Relaxed surfaces of NbCr4N (P4/nmm)

Miller indices refer to the conventional cell with roughly a = 3.0 Å, c = 16.1 Å. A slab's termination, or an adsorbate's site, needn't be the most stable one. Unless it was free, the lattice is the bulk crystal's, which may come from another functional.

A (001) slab (16 Cr, 4 N and 4 Nb atoms), relaxed in r2SCAN:
24
Lattice="3.0073 0 0 0 3.0073 0 0 0 45.3426" pbc="T T F"
N 2.255 2.255 7.39
Nb 0.752 0.752 7.733
Cr 2.255 2.255 9.451
Cr 0.752 0.752 10.841
Cr 2.255 2.255 12.322
Cr 0.752 0.752 13.793
Cr 2.255 2.255 15.27
Cr 0.752 0.752 16.739
Cr 2.255 2.255 18.223
Cr 0.752 0.752 19.621
Nb 2.255 2.255 21.371
N 0.752 0.752 21.664
N 2.255 2.255 23.679
Nb 0.752 0.752 23.971
Cr 2.255 2.255 25.722
Cr 0.752 0.752 27.12
Cr 2.255 2.255 28.604
Cr 0.752 0.752 30.073
Cr 2.255 2.255 31.55
Cr 0.752 0.752 33.02
Cr 2.255 2.255 34.502
Cr 0.752 0.752 35.891
Nb 2.255 2.255 37.61
N 0.752 0.752 37.953
